Relaxed structures: R-3m NaHF2(01-12) on P63mc CdSe(11-20)

6 cells of NaHF2(01-12) on 2 of CdSe(11-20), with [2-1-10] along [0001]; the film is strained by +4.9% and +0.6% in the plane and −0.5% along its normal. The learned potential PET-MAD placed the film on the substrate, for up to three pairs of terminations. DFT then relaxed up to 6 Å on each side of the interface, with the rest of the substrate held and the rest of the film rigid, and the same atoms of each slab alone.

The interface (44 Cd, 84 F, 42 H, 42 Na and 44 Se atoms), relaxed in r2SCAN+rVV10:
256
Lattice="7.0487 0 0 0 14.9942 0 0 0 56" pbc="T T F"
Se 0.739 2.359 7.608
Se 4.264 5.131 7.608
Se 0.739 9.856 7.608
Se 4.264 12.628 7.608
Cd 3.142 2.926 8.305
Cd 6.669 4.565 8.303
Cd 3.142 10.423 8.305
Cd 6.669 12.062 8.303
Cd 7.027 1.241 9.85
Cd 3.5 6.252 9.849
Cd 7.027 8.738 9.85
Cd 3.5 13.749 9.849
Se 4.348 1.275 9.944
Se 0.823 6.218 9.943
Se 4.348 8.772 9.944
Se 0.823 13.715 9.943
Se 0.837 2.482 12.057
Cd 3.493 2.511 12.124
Se 4.361 5.013 12.058
Cd 7.017 4.984 12.124
Se 0.837 9.98 12.057
Cd 3.493 10.008 12.124
Se 4.361 12.511 12.058
Cd 7.017 12.481 12.124
Se 4.394 1.25 14.244
Cd 7.047 1.25 14.244
Se 0.87 6.248 14.244
Cd 3.523 6.248 14.244
Se 4.394 8.747 14.244
Cd 7.047 8.747 14.244
Se 0.87 13.745 14.244
Cd 3.523 13.745 14.244
Se 0.87 2.499 16.409
Cd 3.523 2.499 16.409
Se 4.394 4.998 16.409
Cd 7.047 4.998 16.409
Se 0.87 9.996 16.409
Cd 3.523 9.996 16.409
Se 4.394 12.495 16.409
Cd 7.047 12.495 16.409
Se 4.394 1.25 18.573
Cd 7.047 1.25 18.573
Se 0.87 6.248 18.573
Cd 3.523 6.248 18.573
Se 4.394 8.747 18.573
Cd 7.047 8.747 18.573
Se 0.87 13.745 18.573
Cd 3.523 13.745 18.573
Se 0.87 2.499 20.737
Cd 3.523 2.499 20.737
Se 4.394 4.998 20.737
Cd 7.047 4.998 20.737
Se 0.87 9.996 20.737
Cd 3.523 9.996 20.737
Se 4.394 12.495 20.737
Cd 7.047 12.495 20.737
Se 4.394 1.25 22.901
Cd 7.047 1.25 22.901
Se 0.87 6.248 22.901
Cd 3.523 6.248 22.901
Se 4.394 8.747 22.901
Cd 7.047 8.747 22.901
Se 0.87 13.745 22.901
Cd 3.523 13.745 22.901
Se 0.862 2.535 25.027
Cd 7.044 12.431 25
Cd 3.518 2.491 25.067
Se 4.376 5.008 25.072
Cd 7.033 5.04 25.08
Se 0.867 9.94 25.092
Cd 3.524 10.008 25.056
Se 4.394 12.509 25.069
Cd 7.007 1.231 27.133
Se 0.897 13.742 27.115
Cd 3.483 6.292 27.206
Se 4.373 8.789 27.247
Se 4.349 1.308 27.283
Se 0.814 6.197 27.315
Cd 7.044 8.718 27.298
Cd 3.56 13.759 27.269
Cd 6.767 12.142 28.772
Cd 3.227 2.901 29.098
Cd 6.73 4.585 29.109
Cd 3.291 10.323 29.091
Se 0.738 2.253 29.388
Se 4.245 5.249 29.478
Se 0.764 9.92 29.503
Se 4.363 12.651 29.496
F 3.599 2.475 31.438
F 0.089 4.831 31.48
F 3.608 9.722 31.473
H 3.582 8.63 31.914
F 0.002 14.764 31.886
Na 5.289 1.085 32.028
Na 1.737 1.15 32.025
H 0.005 3.701 32.007
H 3.549 3.583 32.06
H 7.047 13.697 32.115
F 3.476 14.739 32.081
Na 1.818 6.107 32.185
Na 5.304 6.103 32.177
Na 5.227 11.189 32.242
Na 1.7 11.058 32.283
H 3.435 13.68 32.261
F 0.017 7.486 32.386
F 3.545 7.627 32.376
F 7.033 12.555 32.407
F 6.969 2.774 32.503
H 6.988 8.683 32.452
F 3.394 12.513 32.572
F 3.492 4.436 32.653
F 6.927 9.737 32.661
F 1.791 1.275 34.289
F 5.19 1.257 34.297
F 1.747 6.205 34.427
F 5.28 6.202 34.422
F 5.207 11.234 34.524
F 1.729 11.219 34.556
H 1.76 0.199 34.73
H 5.207 0.19 34.736
Na 3.493 2.741 34.743
Na 7.026 7.672 34.731
Na 7.003 12.64 34.736
Na 7.012 2.604 34.766
H 1.723 5.147 34.818
H 5.28 5.144 34.82
Na 3.514 7.628 34.753
Na 3.467 12.675 34.79
H 1.732 10.144 34.879
H 5.239 10.161 34.853
F 5.245 14.143 35.15
F 1.691 4.07 35.196
F 5.288 4.071 35.2
F 1.764 9.035 35.179
F 5.239 9.063 35.183
F 1.708 14.156 35.154
F 3.491 2.381 36.993
F 7.015 2.381 36.993
F 3.491 7.379 36.993
F 7.015 7.379 36.993
F 3.491 12.377 36.993
F 7.015 12.377 36.993
H 3.491 1.339 37.442
H 7.015 1.339 37.442
Na 1.729 3.839 37.442
Na 5.253 3.839 37.442
H 3.491 6.337 37.442
H 7.015 6.337 37.442
Na 1.729 8.837 37.442
Na 5.253 8.837 37.442
H 3.491 11.335 37.442
H 7.015 11.335 37.442
Na 1.729 13.835 37.442
Na 5.253 13.835 37.442
F 3.49 0.303 37.893
F 7.014 0.303 37.893
F 3.49 5.302 37.893
F 7.014 5.302 37.893
F 3.49 10.3 37.893
F 7.014 10.3 37.893
F 1.729 3.524 39.658
F 5.253 3.524 39.658
F 1.729 8.522 39.658
F 5.253 8.522 39.658
F 1.729 13.52 39.658
F 5.253 13.52 39.658
H 1.729 2.482 40.106
H 5.253 2.482 40.106
Na 3.491 4.982 40.107
Na 7.015 4.982 40.107
H 1.729 7.48 40.106
H 5.253 7.48 40.106
Na 3.491 9.98 40.107
Na 7.015 9.98 40.107
H 1.729 12.478 40.106
H 5.253 12.478 40.106
Na 3.491 14.978 40.107
Na 7.015 14.978 40.107
F 1.727 1.446 40.558
F 5.252 1.446 40.558
F 1.727 6.444 40.558
F 5.252 6.444 40.558
F 1.727 11.442 40.558
F 5.252 11.442 40.558
F 3.491 4.666 42.322
F 7.015 4.666 42.322
F 3.491 9.664 42.322
F 7.015 9.664 42.322
F 3.491 14.662 42.322
F 7.015 14.662 42.322
Na 1.729 1.127 42.772
Na 5.253 1.127 42.772
H 3.491 3.625 42.771
H 7.015 3.625 42.771
Na 1.729 6.125 42.772
Na 5.253 6.125 42.772
H 3.491 8.623 42.771
H 7.015 8.623 42.771
Na 1.729 11.123 42.772
Na 5.253 11.123 42.772
H 3.491 13.621 42.771
H 7.015 13.621 42.771
F 3.49 2.589 43.222
F 7.014 2.589 43.222
F 3.49 7.587 43.222
F 7.014 7.587 43.222
F 3.49 12.585 43.222
F 7.014 12.585 43.222
F 1.727 0.898 45.041
F 5.251 0.898 45.041
F 1.727 5.896 45.041
F 5.251 5.896 45.041
F 1.727 10.894 45.041
F 5.251 10.894 45.041
H 1.727 4.82 45.409
H 5.251 4.82 45.409
H 1.727 9.818 45.409
H 5.251 9.818 45.409
H 1.727 14.817 45.409
H 5.251 14.817 45.409
Na 3.487 2.322 45.472
Na 7.011 2.322 45.472
Na 3.487 7.32 45.472
Na 7.011 7.32 45.472
Na 3.487 12.318 45.472
Na 7.011 12.318 45.472
F 1.725 3.757 45.787
F 5.25 3.757 45.787
F 1.725 8.755 45.787
F 5.25 8.755 45.787
F 1.725 13.753 45.787
F 5.25 13.753 45.787
F 3.49 2.216 47.777
F 7.014 2.216 47.777
F 3.49 7.214 47.777
F 7.014 7.214 47.777
F 3.49 12.213 47.777
F 7.014 12.213 47.777
Na 1.727 3.655 48.036
Na 5.252 3.655 48.036
Na 1.727 8.653 48.036
Na 5.252 8.653 48.036
Na 1.727 13.652 48.036
Na 5.252 13.652 48.036
H 3.491 1.077 48.109
H 7.015 1.077 48.109
H 3.491 6.075 48.109
H 7.015 6.075 48.109
H 3.491 11.073 48.109
H 7.015 11.073 48.109
F 3.491 0.023 48.379
F 7.015 0.023 48.379
F 3.491 5.021 48.379
F 7.015 5.021 48.379
F 3.491 10.019 48.379
F 7.015 10.019 48.379

The strained slab of R-3m NaHF2(01-12) alone (84 F, 42 H and 42 Na atoms), relaxed in r2SCAN+rVV10:
168
Lattice="7.0487 0 0 0 14.9942 0 0 0 30.24" pbc="T T F"
F 3.491 4.985 6.846
F 7.015 4.985 6.846
F 3.491 9.983 6.846
F 7.015 9.983 6.847
F 3.491 14.981 6.846
F 7.015 14.981 6.846
H 3.492 3.938 7.119
H 7.014 3.938 7.118
H 3.49 8.936 7.117
H 7.016 8.936 7.118
H 3.49 13.935 7.118
H 7.016 13.934 7.118
Na 1.729 1.357 7.2
Na 5.253 1.357 7.2
Na 1.729 6.355 7.2
Na 5.253 6.355 7.2
Na 1.729 11.353 7.2
Na 5.253 11.353 7.2
F 3.491 2.786 7.45
F 7.016 2.786 7.45
F 3.491 7.784 7.45
F 7.015 7.784 7.45
F 3.491 12.782 7.45
F 7.016 12.782 7.45
F 1.729 1.251 9.438
F 5.253 1.251 9.438
F 1.729 6.249 9.438
F 5.253 6.25 9.438
F 1.729 11.248 9.439
F 5.253 11.248 9.439
H 1.728 0.18 9.816
H 5.253 0.181 9.817
Na 3.491 2.682 9.756
Na 7.015 2.682 9.756
H 1.73 5.179 9.818
H 5.253 5.178 9.817
Na 3.491 7.68 9.756
Na 7.015 7.68 9.756
H 1.728 10.176 9.815
H 5.253 10.177 9.817
Na 3.491 12.679 9.756
Na 7.015 12.679 9.756
F 1.728 4.105 10.181
F 5.253 4.105 10.181
F 1.728 9.103 10.181
F 5.253 9.103 10.181
F 1.729 14.101 10.181
F 5.253 14.101 10.181
F 3.491 2.421 12.002
F 7.015 2.421 12.002
F 3.491 7.419 12.002
F 7.015 7.419 12.002
F 3.491 12.417 12.002
F 7.015 12.417 12.002
H 3.491 1.379 12.45
H 7.015 1.379 12.45
Na 1.729 3.879 12.451
Na 5.253 3.879 12.451
H 3.491 6.377 12.45
H 7.015 6.377 12.45
Na 1.729 8.877 12.451
Na 5.253 8.877 12.451
H 3.491 11.375 12.45
H 7.015 11.375 12.45
Na 1.729 13.875 12.451
Na 5.253 13.875 12.451
F 3.489 0.343 12.902
F 7.014 0.343 12.902
F 3.489 5.341 12.902
F 7.014 5.341 12.902
F 3.489 10.339 12.902
F 7.014 10.339 12.902
F 1.729 3.563 14.666
F 5.253 3.563 14.666
F 1.729 8.561 14.666
F 5.253 8.561 14.666
F 1.729 13.56 14.666
F 5.253 13.56 14.666
Na 3.491 0.024 15.115
Na 7.015 0.024 15.115
H 1.728 2.522 15.115
H 5.253 2.522 15.115
Na 3.491 5.022 15.115
Na 7.015 5.022 15.115
H 1.728 7.52 15.115
H 5.253 7.52 15.115
Na 3.491 10.02 15.115
Na 7.015 10.02 15.115
H 1.728 12.518 15.115
H 5.253 12.518 15.115
F 1.727 1.486 15.566
F 5.252 1.486 15.566
F 1.727 6.484 15.566
F 5.252 6.484 15.566
F 1.727 11.482 15.566
F 5.252 11.482 15.566
F 3.491 4.706 17.331
F 7.015 4.706 17.331
F 3.491 9.704 17.331
F 7.015 9.704 17.331
F 3.491 14.702 17.331
F 7.015 14.702 17.331
Na 1.729 1.166 17.78
Na 5.253 1.166 17.78
H 3.491 3.664 17.78
H 7.015 3.664 17.78
Na 1.729 6.164 17.78
Na 5.253 6.164 17.78
H 3.491 8.662 17.78
H 7.015 8.662 17.78
Na 1.729 11.162 17.78
Na 5.253 11.162 17.78
H 3.491 13.661 17.78
H 7.015 13.661 17.78
F 3.489 2.628 18.231
F 7.014 2.628 18.231
F 3.489 7.627 18.231
F 7.014 7.627 18.231
F 3.489 12.625 18.231
F 7.014 12.625 18.231
F 1.726 0.938 20.05
F 5.251 0.938 20.05
F 1.726 5.936 20.05
F 5.251 5.936 20.05
F 1.726 10.934 20.05
F 5.251 10.934 20.05
H 1.727 4.86 20.417
H 5.251 4.86 20.417
H 1.727 9.858 20.417
H 5.251 9.858 20.417
H 1.727 14.856 20.417
H 5.251 14.856 20.417
Na 3.487 2.362 20.481
Na 7.011 2.362 20.481
Na 3.487 7.36 20.481
Na 7.011 7.36 20.481
Na 3.487 12.358 20.481
Na 7.011 12.358 20.481
F 1.725 3.797 20.795
F 5.25 3.797 20.795
F 1.725 8.795 20.795
F 5.25 8.795 20.795
F 1.725 13.793 20.795
F 5.25 13.793 20.795
F 3.49 2.256 22.786
F 7.014 2.256 22.786
F 3.49 7.254 22.786
F 7.014 7.254 22.786
F 3.49 12.252 22.786
F 7.014 12.252 22.786
Na 1.727 3.695 23.044
Na 5.252 3.695 23.044
Na 1.727 8.693 23.044
Na 5.252 8.693 23.044
Na 1.727 13.691 23.044
Na 5.252 13.691 23.044
H 3.491 1.117 23.118
H 7.015 1.117 23.118
H 3.491 6.115 23.118
H 7.015 6.115 23.118
H 3.491 11.113 23.118
H 7.015 11.113 23.118
F 3.491 0.063 23.388
F 7.015 0.063 23.388
F 3.491 5.061 23.388
F 7.015 5.061 23.388
F 3.491 10.059 23.388
F 7.015 10.059 23.388
